Relaxed structures: amorphous SiO2/HfO2 with an oxide layer of 75% Sc and 25% Cs

Each slab has the added oxide between SiO2 below and HfO2 above. Learned potentials melted, quenched and relaxed it. DFT then relaxed only its middle, for up to 12 steps.

A slab (Cs2Hf24O106Sc6Si24), relaxed in r2SCAN:
162
Lattice="10.5 0 0 0 10.5 0 0 0 30" pbc="T T F"
O 4.485 0.013 5.167
O 4.401 7.62 5.23
O 4.502 2.638 5.714
O 2.312 8.982 5.808
Si 3.951 9.093 5.766
O 3.802 5.15 5.909
Si 5.057 1.201 6.164
O 6.688 1.162 6.329
O 2.048 3.235 6.542
Si 4.222 6.594 6.511
Si 3.596 3.694 6.558
O 0.42 6.954 6.944
Si 1.615 8.083 7.017
O 8.996 0.065 7.216
O 10.227 4.294 7.167
O 4.698 9.013 7.23
O 5.656 6.439 7.253
O 8.428 6.353 7.443
O 2.917 7.122 7.426
Si 7.608 0.792 7.645
Si 0.862 3.185 7.642
O 4.47 0.941 7.682
Si 9.959 5.845 7.683
O 0.477 1.61 7.825
O 0.916 9.347 7.818
Si 10.395 0.1 8.079
O 4.059 3.789 8.105
Si 6.963 6.134 8.145
O 6.933 4.547 8.436
Si 5.059 10.08 8.378
O 8.03 2.126 8.517
O 6.671 10.283 8.544
O 1.39 3.783 9.069
O 10.181 5.702 9.329
O 6.702 7.203 9.298
Si 7.227 3.235 9.353
O 5.744 2.687 9.725
Si 4.518 3.75 9.701
O 4.28 9.706 9.711
O 9.985 10.424 9.651
Si 0.83 4.86 10.133
O 5.064 5.057 10.597
O 8.552 8.35 10.594
O 3.338 3.205 10.657
O 8.071 3.513 10.7
O 1.813 6.004 10.748
Si 7.12 7.667 10.761
O 0.681 8.377 10.806
Si 9.837 9.312 10.813
Si 4.425 9.183 11.227
O 0.727 3.761 11.379
O 5.981 8.675 11.377
Si 1.797 7.442 11.523
O 3.322 7.995 11.452
O 7.168 6.337 11.677
Si 2.274 3.14 11.84
Si 5.858 5.386 12.035
O 7.049 1.44 12.104
O 2.042 1.573 12.201
Si 7.626 2.923 12.184
O 4.173 10.429 12.217
O 9.54 9.93 12.277
O 6.454 3.996 12.664
O 1.822 9.692 12.932
Si 2.847 0.407 13.049
O 1.165 7.2 13.059
O 8.856 2.992 13.232
O 5.119 6.168 13.224
O 2.34 3.849 13.255
Sc 7.351 10.488 13.379
Sc 0.29 3.353 13.608
Hf 0.194 9.188 13.866
O 6.017 9.346 14.148
O 0.056 5.076 14.379
Si 0.85 6.432 14.538
O 3.153 0.791 14.579
Sc 5.4 7.574 14.671
O 8.972 9.964 14.73
O 10.148 7.493 15.009
O 6.896 1.094 15.112
Cs 4.462 3.482 15.132
O 0.115 2.163 15.241
Cs 7.923 4.848 15.512
O 2.15 6.505 15.451
O 0.999 9.708 15.549
Sc 8.695 1.208 15.78
O 4.058 8.759 15.795
O 7.094 8.047 16.01
Sc 6.018 10.058 16.273
O 5.08 6.388 16.354
Hf 2.689 10.371 16.407
Hf 9.052 8.594 16.498
Si 0.49 2.405 16.824
Hf 3.309 7.198 16.969
O 0.907 3.899 17.141
O 4.462 0.723 17.195
O 8.286 10.36 17.214
O 1.384 1.183 17.43
O 9.512 2.095 17.493
O 6.439 2.797 17.767
O 8.71 7.018 17.755
Sc 6.466 7.131 17.789
O 2.721 8.955 17.919
O 3.45 3.449 17.965
O 10.341 8.991 18.032
O 6.161 9.109 18.237
O 1.752 6.481 18.322
Hf 4.688 2.112 18.652
Hf 9.848 0.348 18.816
Hf 1.878 4.441 18.829
O 4.447 7.049 18.806
O 6.828 5.407 18.953
Hf 10.268 7.092 19.105
Hf 7.466 3.39 19.263
O 10.447 5.231 19.807
O 6.214 1.149 19.873
Hf 2.956 8.253 19.851
O 9.009 2.118 20.002
O 3.477 4.803 20.131
Hf 6.729 9.668 20.072
O 8.695 9.723 20.099
O 1.329 3.112 20.238
O 0.618 0.305 20.336
Hf 5.241 5.748 20.299
O 5.946 3.581 20.428
O 1.027 8.058 20.401
O 3.846 2.03 20.606
O 6.435 7.797 20.78
O 3.51 9.842 20.796
O 9.157 7.157 20.967
Hf 0.023 1.989 21.412
O 3.651 7.103 21.405
Hf 2.819 3.599 21.698
Hf 5.503 1.877 21.807
Hf 10.128 8.963 21.839
Hf 10.271 5.511 21.914
O 6.211 5.612 22.034
O 6.3 10.363 22.045
O 1.756 5.233 22.19
Hf 2.659 0.142 22.425
O 9.849 3.567 22.471
Hf 7.521 7.185 22.506
O 9.807 0.399 22.567
O 1.907 2.07 22.597
O 4.541 3.694 22.699
O 1.373 9.197 22.728
O 7.329 2.273 22.762
O 0.287 7.108 22.976
Hf 2.378 7.266 22.98
O 8.463 8.864 23.123
O 4.375 0.884 23.248
O 8.585 5.607 23.212
Hf 8.097 0.523 23.683
Hf 5.182 5.407 23.722
O 3.495 8.998 23.68
Hf 5.415 9.45 23.662
O 5.98 7.478 23.832
Hf 8.221 3.65 23.897
O 3.428 6.138 24.224
O 6.567 4.408 24.696
O 8.819 1.994 24.802
O 6.655 10.331 24.852

A slab (Cs2Hf24O106Sc6Si24), relaxed in r2SCAN:
162
Lattice="10.5 0 0 0 10.5 0 0 0 29" pbc="T T F"
O 0.985 2.749 5.059
O 1.237 5.369 5.186
O 4.037 5.784 5.257
O 2.121 0.061 5.433
O 10.129 0.573 5.434
O 2.299 7.861 5.411
O 9.185 4.072 5.642
O 6.572 4.59 5.745
Si 2.515 6.272 5.734
O 8.583 8.67 5.738
Si 1.067 1.28 5.768
O 7.373 2.01 5.821
Si 0.334 4.105 5.756
O 6.233 7.219 5.805
Si 5.492 5.781 6.071
Si 7.741 3.559 6.273
Si 1.964 9.177 6.308
Si 9.562 9.841 6.346
O 6.373 9.893 6.278
Si 7.108 8.425 6.437
Si 7.122 0.737 6.836
O 0.416 9.106 6.858
O 1.441 1.63 7.337
O 8.574 0.166 7.363
O 0.587 4.054 7.357
O 2.531 6.176 7.351
O 5.068 5.57 7.631
O 2.905 9.26 7.634
O 7.752 3.458 7.928
O 3.155 3.699 7.902
O 7.347 8.009 7.997
O 6.284 1.317 8.093
Si 1.657 3.068 8.073
Si 3.575 5.255 8.186
Si 6.93 2.553 8.987
Si 2.351 8.836 9.174
O 9.365 9.052 9.339
O 1.688 7.407 9.376
Si 8.026 8.188 9.445
O 1.43 2.924 9.634
O 5.745 3.404 9.705
O 1.26 9.963 9.71
O 3.772 5.273 9.801
Cs 3.849 1.198 9.872
O 7.885 1.882 10.075
O 8.422 6.728 10.067
O 3.624 8.952 10.205
O 6.976 8.901 10.467
Si 10.392 9.528 10.518
Si 5.061 4.631 10.566
O 6.153 5.766 10.752
O 9.715 0.326 11.238
Si 1.046 3.316 11.186
Sc 1.308 6.776 11.199
Si 8.937 1.728 11.303
O 9.987 2.917 11.284
Si 7.613 6.128 11.336
O 1.15 4.861 11.484
O 0.089 8.358 11.594
Si 3.573 8.751 11.867
O 4.589 4.073 12.009
O 1.961 2.357 12.104
O 8.344 4.915 12.057
Si 6.696 8.69 12.066
O 2.853 7.373 12.21
O 5.126 8.746 12.342
O 7.363 7.26 12.466
O 2.863 10.029 12.555
O 4.994 1.523 12.684
O 8.091 2.007 12.668
O 7.419 9.753 13.006
Si 4.893 3.059 13.225
Sc 2.691 1.223 13.441
Sc 6.703 0.91 13.639
Hf 8.28 3.936 13.728
O 6.286 3.396 14.042
O 3.819 2.891 14.434
O 9.957 3.164 14.448
Cs 9.699 8.468 14.522
O 1.188 1.081 14.972
O 8.125 5.38 15.066
Si 10.256 1.885 15.377
O 8.942 0.933 15.455
O 6.049 1.038 15.506
Sc 5.186 2.658 16.101
O 3.472 10.062 16.421
Sc 7.482 0.685 16.884
Hf 2.137 0.991 16.908
O 0.245 2.307 16.883
O 6.98 3.369 16.962
Hf 7.932 5.296 17.023
O 7.259 9.266 16.973
O 3.522 2.456 17.199
O 9.544 4.802 17.906
Hf 3.385 8.711 17.903
O 2.091 7.276 18.143
O 1.643 9.924 18.097
O 8.059 7.138 18.168
O 5.806 1.319 18.343
O 5.373 7.799 18.298
Si 6.931 8.363 18.273
O 8.627 1.454 18.507
O 1.671 1.771 18.807
Hf 10.339 2.97 18.839
O 3.59 5.133 18.827
O 6.824 5.08 18.754
Hf 6.93 2.982 19.09
Sc 3.245 3.182 19.12
O 1.32 4.165 19.467
O 7.109 9.454 19.556
Hf 1.896 6.105 19.706
O 3.647 9.662 19.66
O 5.224 3.635 19.935
Hf 1.588 0.158 20.02
O 8.68 3.744 19.956
Hf 5.193 5.697 19.978
Hf 8.666 5.797 19.983
Hf 8.79 0.173 20.133
Hf 5.221 0.392 20.061
O 10.397 9.594 20.079
O 10.458 6.591 20.416
O 3.602 1.566 20.527
O 10.406 1.603 20.523
O 6.996 1.474 20.614
O 6.98 6.715 20.624
O 3.554 6.854 20.614
O 1.742 0.32 22.202
O 5.251 0.324 22.2
O 8.752 0.323 22.195
O 1.74 5.572 22.204
O 5.249 5.577 22.2
O 8.746 5.576 22.206
O 1.744 2.844 22.402
O 5.247 2.848 22.392
O 8.745 2.851 22.393
O 1.754 8.097 22.399
O 5.254 8.1 22.39
O 8.757 8.098 22.398
Hf 3.497 1.733 22.687
Hf 6.999 1.732 22.681
Hf 10.493 1.73 22.685
Hf 0.003 6.981 22.692
Hf 3.503 6.984 22.685
Hf 7.003 6.983 22.686
Hf 1.745 4.316 23.787
Hf 5.248 4.318 23.781
Hf 8.746 4.316 23.787
Hf 1.755 9.566 23.787
Hf 5.256 9.566 23.782
Hf 8.756 9.569 23.783
O 3.5 0.357 24.155
O 7.008 0.357 24.151
O 10.498 0.355 24.157
O 3.499 3.168 24.212
O 6.995 3.167 24.21
O 10.491 3.164 24.214
O 3.496 5.608 24.153
O 6.994 5.609 24.159
O 10.497 5.605 24.164
O 0.008 8.413 24.219
O 3.51 8.416 24.214
O 7.003 8.416 24.212

A slab (Cs2Hf24O106Sc6Si24), relaxed in r2SCAN:
162
Lattice="10.5 0 0 0 10.5 0 0 0 29" pbc="T T F"
O 5.09 1.649 5.17
O 2.459 2.173 5.186
O 3.092 10.142 5.152
O 7.808 2.2 5.435
O 2.63 7.328 5.46
Si 3.602 1.123 5.655
O 10.441 2.784 5.75
O 6.095 4.151 5.697
O 2.141 4.635 5.843
O 9.418 0.23 5.913
Si 6.279 2.517 5.887
O 0.182 6.115 5.905
Si 3.26 8.761 6.003
Si 1.507 3.139 6.082
Si 9.194 1.832 6.211
Si 1.749 6.162 6.236
O 4.846 8.746 6.226
O 8.343 5.433 6.342
O 9.32 8.074 6.47
O 6.265 6.781 6.642
Si 6.777 5.261 6.687
Si 9.443 6.507 6.841
O 7.219 9.412 6.765
Si 8.832 9.543 6.866
Si 6.088 8.315 7.132
O 3.617 1.126 7.286
O 6.202 2.205 7.486
O 2.619 8.9 7.481
O 1.699 2.822 7.677
O 8.988 1.961 7.836
O 1.749 6.509 7.843
O 6.53 4.688 8.187
Si 3.077 2.262 8.313
O 4.138 3.494 8.413
O 9.324 9.931 8.364
O 9.465 6.393 8.473
Si 5.746 3.326 8.564
Si 2.61 7.685 8.555
O 5.972 8.357 8.765
O 3.969 6.852 8.869
Si 9.256 0.903 9.053
O 0.144 1.361 9.779
O 3.076 1.549 9.765
Si 5.159 7.44 9.806
O 1.914 8.398 9.791
O 6.125 2.779 10.013
Si 9.871 6.018 10.046
O 0.485 4.959 10.246
O 8.188 0.745 10.284
O 5.95 6.187 10.382
O 8.451 5.572 10.791
O 10.269 7.44 10.911
O 4.536 8.22 11.064
Si 0.986 8.457 11.107
Si 0.408 1.075 11.348
Si 3.248 1.429 11.355
Si 7.025 5.676 11.466
O 0.503 9.96 11.473
Si 5.954 2.829 11.604
Cs 2.669 5.118 11.72
Si 8.201 0.857 11.924
O 1.758 1.798 11.942
O 4.371 2.475 11.934
O 3.577 10.456 11.865
O 6.368 4.307 12.084
O 9.659 1.588 12.249
Si 3.63 8.871 12.238
O 6.907 1.761 12.314
O 2.132 8.175 12.268
O 6.996 6.698 12.719
O 8.149 10.053 12.843
O 4.264 8.67 13.677
Si 6.97 6.548 14.319
Sc 8.049 9.697 14.754
O 5.766 5.585 14.929
O 8.281 5.751 14.873
O 6.881 8.028 14.959
Cs 1.257 1.687 15.206
O 2.108 5.379 15.184
O 6.744 2.873 15.308
Sc 5.033 9.04 15.398
O 6.456 0.023 15.495
Hf 3.885 5.385 15.923
Sc 0.154 5.474 15.893
O 9.372 10.461 16.035
Sc 5.462 1.639 16.068
Hf 7.397 4.422 16.144
O 3.965 0.138 16.2
O 4.114 3.425 16.311
O 9.366 3.801 16.311
O 4.364 7.357 16.478
O 10.171 7.167 16.563
O 5.954 4.692 17.693
O 0.678 4.785 17.776
Hf 8.998 0.192 17.887
O 7.97 2.052 17.998
O 7.841 8.897 17.958
Sc 3.633 0.154 18.134
O 2.724 2.016 18.135
O 8.366 5.376 18.146
O 3.305 5.451 18.052
O 2.53 8.86 18.093
O 5.294 1.642 18.247
Sc 9.313 7.37 18.241
O 10.45 1.638 18.442
Hf 4.201 3.508 18.392
Hf 9.538 3.575 18.354
Hf 4.015 7.488 18.429
O 5.025 9.303 18.828
O 10.228 9.434 18.875
Hf 1.559 5.343 19.505
Hf 6.846 5.312 19.526
O 5.634 6.931 19.471
O 0.348 6.954 19.534
Hf 6.787 2.028 19.622
Hf 6.783 8.739 19.629
Hf 1.486 2.029 19.669
Hf 1.353 8.75 19.678
O 5.554 3.659 19.939
O 7.675 0.157 20.012
O 0.318 3.734 19.975
O 2.418 0.152 20.067
O 8.115 3.591 20.07
O 2.852 3.663 20.063
O 2.804 7.117 20.101
O 8.038 7.138 20.114
O 1.582 1.885 21.753
O 6.831 1.879 21.765
O 1.577 5.38 21.753
O 6.827 5.374 21.767
O 1.579 8.882 21.755
O 6.828 8.87 21.766
O 4.111 1.879 21.949
O 9.36 1.877 21.958
O 4.107 5.383 21.951
O 9.354 5.374 21.966
O 4.109 8.882 21.951
O 9.357 8.877 21.961
Hf 2.994 0.131 22.235
Hf 8.246 0.127 22.249
Hf 2.993 3.63 22.232
Hf 2.992 7.131 22.235
Hf 8.243 3.624 22.253
Hf 8.243 7.125 22.253
Hf 0.335 1.878 23.344
Hf 5.577 1.877 23.346
Hf 0.334 5.375 23.345
Hf 5.576 5.379 23.347
Hf 0.333 8.877 23.345
Hf 5.576 8.878 23.347
O 1.628 0.133 23.71
O 6.872 0.127 23.716
O 1.63 3.631 23.71
O 6.873 3.625 23.726
O 1.629 7.129 23.711
O 6.873 7.123 23.726
O 4.429 0.129 23.769
O 9.687 0.129 23.775
O 4.43 3.63 23.762
O 9.687 3.624 23.778
O 4.43 7.132 23.766
O 9.688 7.129 23.775

A slab (Cs2Hf24O106Sc6Si24), relaxed in r2SCAN:
162
Lattice="10.5 0 0 0 10.5 0 0 0 29" pbc="T T F"
O 4.387 8.602 5.247
O 2.157 7.042 5.387
O 7.006 9.18 5.412
O 1.742 9.541 5.465
O 4.971 0.527 5.657
O 9.665 8.575 5.675
Si 2.89 8.423 5.822
Si 5.517 9.542 5.964
O 5.868 2.868 6.102
O 2.182 4.626 6.127
O 10.315 5.756 6.067
O 10.125 0.453 6.195
O 7.888 6.806 6.171
Si 8.16 8.385 6.246
O 8.047 4.34 6.271
Si 0.329 9.527 6.285
O 3.144 2.26 6.41
Si 1.388 6 6.364
Si 4.702 1.822 6.568
O 0.4 2.81 6.585
Si 8.85 5.644 6.735
Si 1.938 3.24 6.889
Si 7.188 3.207 6.993
O 8.286 2.009 7.149
Si 9.874 1.693 7.166
O 3.113 8.473 7.439
O 5.635 9.435 7.577
O 8.072 8.752 7.84
O 0.643 9.047 7.822
O 1.496 6.551 7.896
O 4.987 1.571 8.161
O 8.966 5.626 8.359
Si 1.843 8.073 8.364
O 1.97 3.516 8.474
O 6.578 3.609 8.463
O 10.328 1.296 8.651
Si 6.776 9.222 8.704
O 7.081 0.187 9.241
Cs 4.719 6.23 9.201
Si 5.496 2.65 9.259
O 4.205 3.481 9.713
Si 2.638 3.113 9.86
O 2.239 8.135 9.93
O 6.578 8.25 9.95
O 2.253 1.536 9.98
Si 9.046 5.322 9.989
Si 0.625 1.209 10.07
O 8.795 3.78 10.403
O 0.066 5.738 10.407
Si 7.028 0.796 10.725
O 5.952 1.988 10.652
O 0.447 10.255 10.654
O 7.853 6.061 10.815
O 8.478 1.317 10.963
O 2.129 4.051 11.022
O 0.201 2.301 11.183
O 8.969 8.742 11.176
Si 7.39 8.65 11.342
Si 9.157 2.668 11.555
Si 1.064 5.161 11.581
Si 2.286 7.95 11.61
O 6.644 10.081 11.733
O 2.206 6.322 11.864
Si 10.212 9.548 11.941
O 5.469 5.518 12.029
Si 6.983 6.002 12.25
O 3.696 8.281 12.313
O 0.945 8.524 12.305
O 6.884 7.682 12.489
O 0.24 4.628 12.791
O 8.663 2.767 13.054
O 9.677 10.428 13.116
Cs 2.469 1.633 13.283
Sc 3.979 6.125 13.379
O 7.806 5.478 13.508
Sc 5.447 8.928 13.78
Sc 9.587 4.122 14.418
O 3.02 4.57 14.441
O 5.377 7.026 14.419
O 6.778 10.188 14.544
Sc 8.521 0.993 14.592
O 2.527 6.955 14.736
O 10.222 2.331 15.191
O 4.532 1.922 15.283
Sc 6.949 6.061 15.338
O 4.341 9.521 15.253
Si 2.025 5.535 15.44
O 0.451 5.206 15.544
O 1.74 10.476 15.456
Hf 2.471 8.719 15.85
O 7.197 1.931 15.909
O 8.398 4.648 15.96
O 5.753 4.652 16.005
O 9.407 0.017 16.078
Hf 5.664 0.493 16.13
Hf 4.031 3.584 16.189
O 8.121 7.394 16.449
Hf 0.613 1.164 16.542
O 0.767 7.806 16.488
O 2.703 5.153 16.872
O 2.357 2.505 17.037
Hf 7.087 3.437 17.376
Hf 9.276 5.942 17.399
Hf 8.801 9.197 17.445
O 6.957 9.963 17.561
O 3.053 8.387 17.705
O 4.472 0.438 17.944
O 5.014 3.215 17.937
O 0.491 9.927 17.992
Sc 1.36 3.855 18.237
O 0.112 2.123 18.39
O 8.081 4.866 18.433
O 0.561 5.687 18.406
Hf 1.066 7.657 18.439
O 7.492 2.02 18.633
O 9.541 7.688 18.623
Hf 3.825 2.106 19.204
Hf 3.703 9.547 19.285
O 8.883 10.21 19.42
Hf 6.863 0.323 19.488
O 2.378 0.668 19.539
Hf 0.312 0.535 19.607
O 2.346 3.408 19.803
O 5.534 9.101 19.866
O 1.978 8.585 19.965
O 5.409 1.568 20.182
O 0.259 4.831 21.537
O 3.76 4.832 21.538
O 7.262 4.828 21.537
O 0.268 10.082 21.532
O 3.766 10.077 21.533
O 7.261 10.08 21.536
O 0.26 2.305 21.73
O 3.763 2.303 21.724
O 7.258 2.303 21.728
O 0.257 7.554 21.731
O 3.76 7.552 21.734
O 7.265 7.55 21.725
Hf 2.011 3.421 22.017
Hf 5.51 3.422 22.019
Hf 9.009 3.42 22.019
Hf 2.01 8.668 22.016
Hf 5.513 8.668 22.017
Hf 9.01 8.67 22.016
Hf 0.262 0.833 23.117
Hf 3.763 0.833 23.115
Hf 7.259 0.835 23.119
Hf 0.256 6.083 23.122
Hf 3.757 6.082 23.124
Hf 7.261 6.084 23.121
O 2.014 1.979 23.54
O 5.508 1.984 23.547
O 9.008 1.983 23.546
O 2.008 4.787 23.492
O 5.507 4.79 23.494
O 9.008 4.79 23.492
O 2.004 7.229 23.546
O 5.513 7.231 23.544
O 2.015 10.037 23.488
O 5.514 10.04 23.49
O 9.014 10.043 23.484
O 9.006 7.235 23.552

A slab (Cs2Hf24O106Sc6Si24), relaxed in r2SCAN:
162
Lattice="10.5 0 0 0 10.5 0 0 0 29" pbc="T T F"
O 1.002 2.716 5.192
O 2.278 7.878 5.214
O 2.104 0.169 5.255
O 9.487 4.816 5.31
O 1.642 5.239 5.321
O 3.65 2.209 5.457
O 10.461 9.365 5.517
Si 0.465 4.179 5.734
Si 2.14 1.703 5.807
Si 1.547 9.244 5.796
O 4.192 6.049 5.899
Si 2.596 6.413 5.919
O 9.032 7.354 5.9
O 7.857 9.764 5.863
O 6.905 5.936 5.957
O 5.622 3.816 6.056
O 6.033 1.217 6.229
Si 8.516 5.862 6.171
Si 9.152 8.893 6.328
Si 4.952 2.414 6.405
Si 5.515 5.344 6.572
Si 6.982 0.121 6.931
O 0.287 3.91 7.325
O 2.01 1.713 7.443
O 1.738 9.137 7.399
O 2.138 6.531 7.474
O 8.753 5.523 7.735
O 6.092 9.52 7.761
O 8.085 0.843 7.915
O 4.447 2.524 7.956
O 9.304 9.105 7.964
O 5.449 5.414 8.208
O 3.814 0.083 8.323
Si 2.284 7.912 8.296
Si 9.769 4.477 8.425
Si 3.244 1.565 8.485
O 3.886 8.082 8.545
Si 4.805 9.402 8.732
Si 8.897 10.323 8.886
O 9.332 3.128 9.198
O 10.144 0.607 9.483
O 0.083 5.325 9.537
O 2.656 2.351 9.743
Si 5.537 6.026 9.695
O 6.441 7.386 9.762
O 1.627 7.892 9.763
O 8.955 7.221 10.031
Si 9.873 2.018 10.227
O 7.97 9.784 10.227
O 5.03 9.57 10.336
Si 7.686 7.973 10.657
Si 9.804 6.023 10.781
O 5.007 5.304 10.911
O 8.519 1.858 11.152
Si 2.33 2.024 11.277
O 0.616 2.179 11.262
O 3.275 0.71 11.439
Si 1.529 7.833 11.417
Si 7.707 0.504 11.632
O 8.968 4.932 11.58
O 6.146 0.836 11.677
Si 4.706 10.447 11.712
O 0.295 6.78 11.803
O 2.854 7.136 12.028
O 0.924 9.187 12.014
O 7.787 8.044 12.21
O 2.699 3.079 12.377
O 8.535 0.026 12.871
Sc 9.446 3.524 12.871
Sc 9.66 8.826 12.985
O 4.598 9.817 13.135
Si 3.193 6.623 13.586
Si 2.273 3.635 13.859
O 0.642 3.915 13.872
O 3.048 5.048 13.89
O 4.55 7.235 14.149
O 8.553 3.824 14.456
O 2.096 7.452 14.461
O 9.753 8.628 14.83
Sc 3.735 9.038 14.784
O 2.645 2.562 14.972
Cs 7.179 6.752 15.138
Cs 7.195 0.974 15.416
O 1.983 9.833 15.668
Sc 10.019 4.182 15.757
Sc 0.811 7.994 15.815
O 10.387 6.114 16.246
O 4.968 9.561 16.18
Sc 1.853 1.214 16.268
O 0.048 2.357 16.339
O 3.287 1.34 17.747
O 8.893 4.244 17.753
O 8.794 0.688 18.043
O 6.07 4.289 18.046
O 3.62 7.632 17.961
O 0.89 7.97 17.975
O 0.828 0.681 18.123
O 5.905 0.85 18.148
O 3.59 4.343 18.076
O 6.137 7.652 18.057
O 8.898 7.892 18.069
Hf 4.917 9.351 18.114
O 0.819 4.285 18.16
Hf 10.072 2.495 18.344
Hf 10.092 6.061 18.274
Hf 4.745 2.623 18.47
Hf 4.775 6.004 18.509
Hf 9.981 9.566 18.586
Hf 7.489 4.27 19.496
Hf 2.252 7.836 19.527
O 3.362 9.645 19.477
Hf 7.381 0.782 19.568
Hf 2.256 0.855 19.572
Hf 2.205 4.325 19.6
Hf 7.485 7.775 19.585
O 8.564 2.552 19.735
O 8.591 5.978 19.69
O 3.367 6.073 19.934
O 6.109 9.482 19.945
O 0.848 2.51 20.007
O 3.403 2.572 19.962
O 6.084 2.576 20.045
O 0.856 6.147 19.952
O 8.6 9.552 19.998
O 6.091 6.021 20.057
O 0.876 9.523 20.082
O 2.001 0.803 21.704
O 7.248 0.799 21.692
O 2.005 4.301 21.71
O 7.251 4.306 21.694
O 2.002 7.796 21.704
O 7.25 7.798 21.698
O 4.722 0.792 21.892
O 9.977 0.802 21.893
O 4.727 4.295 21.901
O 9.978 4.298 21.898
O 4.725 7.792 21.898
O 9.976 7.8 21.892
Hf 0.595 2.55 22.192
Hf 5.838 2.543 22.176
Hf 0.596 6.049 22.189
Hf 5.844 6.045 22.186
Hf 0.593 9.549 22.183
Hf 5.839 9.544 22.181
Hf 3.257 0.791 23.289
Hf 8.504 0.798 23.277
Hf 3.26 4.292 23.294
Hf 8.505 4.298 23.281
Hf 3.257 7.79 23.289
Hf 8.508 7.799 23.28
O 7.213 2.551 23.643
O 7.213 9.554 23.65
O 1.965 2.543 23.667
O 4.409 2.538 23.711
O 9.653 2.547 23.713
O 4.409 6.04 23.716
O 7.215 6.05 23.66
O 1.965 6.05 23.666
O 9.655 6.05 23.707
O 1.966 9.548 23.655
O 4.408 9.541 23.714
O 9.654 9.549 23.706

A slab (Cs2Hf24O106Sc6Si24), relaxed in r2SCAN:
162
Lattice="10.5 0 0 0 10.5 0 0 0 29" pbc="T T F"
O 3.56 4.599 5.188
O 1.228 3.155 5.391
O 6.222 5.467 5.442
O 5.62 2.829 5.514
O 1.014 5.761 5.541
O 0.452 0.403 5.786
Si 5.069 4.354 5.835
Si 2.032 4.522 5.84
O 6.392 0.08 5.899
O 8.871 6.285 5.856
O 6.923 8.059 5.963
O 0.21 8.219 6.046
Si 7.275 6.494 6.197
Si 10.4 6.647 6.342
Si 0.953 1.858 6.352
Si 6.131 1.59 6.466
Si 10.399 9.663 6.718
Si 7.186 9.444 6.778
O 8.786 9.761 6.889
O 2.431 1.623 6.961
O 7.603 1.926 7.026
O 10.278 2.245 7.406
O 4.848 4.446 7.441
O 2.263 4.556 7.452
O 5.017 1.381 7.62
O 8.531 4.134 7.781
O 7.056 6.276 7.789
Si 8.781 2.547 7.913
O 0.083 6.417 7.952
Si 3.51 1.493 8.154
O 0.661 9.747 8.164
O 6.623 9.384 8.313
Si 3.548 4.322 8.411
Si 7.683 5.137 8.72
O 3.064 0.186 8.963
O 3.448 2.837 9.058
O 8.605 1.976 9.402
Si 1.625 10.086 9.412
Si 10.24 6.551 9.531
O 3.547 5.404 9.58
O 6.597 4.463 9.718
O 8.864 5.721 9.678
Si 6.321 9.284 9.913
O 0.792 0.69 10.235
O 10.042 7.98 10.235
O 1.033 5.869 10.264
O 2.098 8.888 10.417
O 4.772 9.065 10.39
O 6.856 0.235 10.541
O 7.063 7.967 10.511
Si 7.918 1.468 10.757
Si 2.528 5.715 10.797
Si 3.482 8.64 11.318
Si 6.671 4.299 11.357
O 7.304 2.767 11.545
O 3.311 6.973 11.535
O 9.096 0.878 11.709
Si 0.229 0.994 11.714
O 2.52 4.487 11.862
O 7.58 5.585 11.869
Si 7.164 7.172 11.939
O 0.66 2.5 12.06
Sc 10.415 8.437 12.101
O 5.323 4.367 12.193
O 8.39 8.081 12.661
O 3.406 9.412 12.705
O 0.71 10.312 12.7
Si 1.694 3.468 12.842
O 5.82 7.275 12.797
O 0.496 6.879 13.002
Sc 4.518 5.836 13.286
Cs 5.843 0.664 13.54
O 2.724 2.587 13.699
O 0.751 4.37 13.816
O 2.703 6.095 14.148
Si 1.094 5.942 14.158
Si 8.401 8.204 14.342
Sc 2.196 10.157 14.282
O 9.798 8.871 14.746
O 8.213 6.713 14.903
O 7.093 8.958 14.875
Cs 8.694 3.289 15.187
O 4.925 6.054 15.283
O 1.929 8.572 15.294
O 3.808 0.445 15.577
O 1.223 0.897 15.605
Hf 3.098 2.285 15.678
O 0.646 6.201 15.692
Hf 6.466 7.238 15.908
O 4.742 3.221 15.958
Sc 3.182 7.055 15.981
Hf 0.25 8.133 16.428
O 4.758 8.389 16.43
O 6.89 5.214 16.656
O 2.99 5.332 17.123
Hf 4.931 4.771 17.312
Hf 4.419 10.09 17.439
O 2.284 2.364 17.492
Hf 0.83 0.789 17.584
O 9.654 1.803 17.62
O 1.996 7.584 17.645
O 7.346 7.618 17.618
O 5.89 0.824 17.787
O 9.81 6.9 17.791
O 10.476 9.456 17.944
Hf 8.134 5.561 18.196
Hf 1.162 5.681 18.27
O 2.57 10.237 18.256
O 9.926 4.484 18.352
O 4.654 3.468 18.786
O 5.491 6.15 18.759
O 7.556 3.685 18.886
O 4.517 8.814 19.139
Hf 6.177 2.103 19.296
Hf 9.446 2.701 19.331
Hf 2.821 2.665 19.435
Hf 6.35 7.941 19.387
Sc 2.517 8.511 19.383
O 1.89 4.358 19.492
Sc 9.445 8.233 19.452
O 0.906 1.595 19.693
O 7.838 9.194 19.68
O 7.991 1.419 19.936
O 8.021 6.57 19.923
O 1.02 6.956 19.877
O 4.384 1.309 19.973
O 2.712 2.583 21.532
O 6.215 2.586 21.529
O 9.706 2.589 21.533
O 2.728 7.832 21.525
O 6.221 7.835 21.525
O 9.714 7.837 21.531
O 2.717 0.057 21.721
O 6.221 0.06 21.72
O 9.719 0.059 21.723
O 2.72 5.305 21.724
O 6.22 5.307 21.727
O 9.72 5.311 21.735
Hf 0.968 1.173 22.014
Hf 4.468 1.174 22.009
Hf 7.968 1.178 22.012
Hf 0.972 6.42 22.014
Hf 4.472 6.423 22.011
Hf 7.969 6.426 22.017
Hf 2.718 3.836 23.117
Hf 6.217 3.837 23.117
Hf 9.716 3.837 23.121
Hf 2.722 9.085 23.11
Hf 6.221 9.088 23.109
Hf 9.72 9.089 23.114
O 0.962 2.541 23.487
O 4.467 2.543 23.484
O 7.961 2.544 23.49
O 0.972 4.983 23.547
O 4.466 4.986 23.542
O 7.967 4.987 23.546
O 0.977 7.791 23.481
O 4.476 7.793 23.482
O 7.966 7.796 23.489
O 0.97 10.232 23.54
O 4.469 10.236 23.534
O 7.971 10.238 23.537
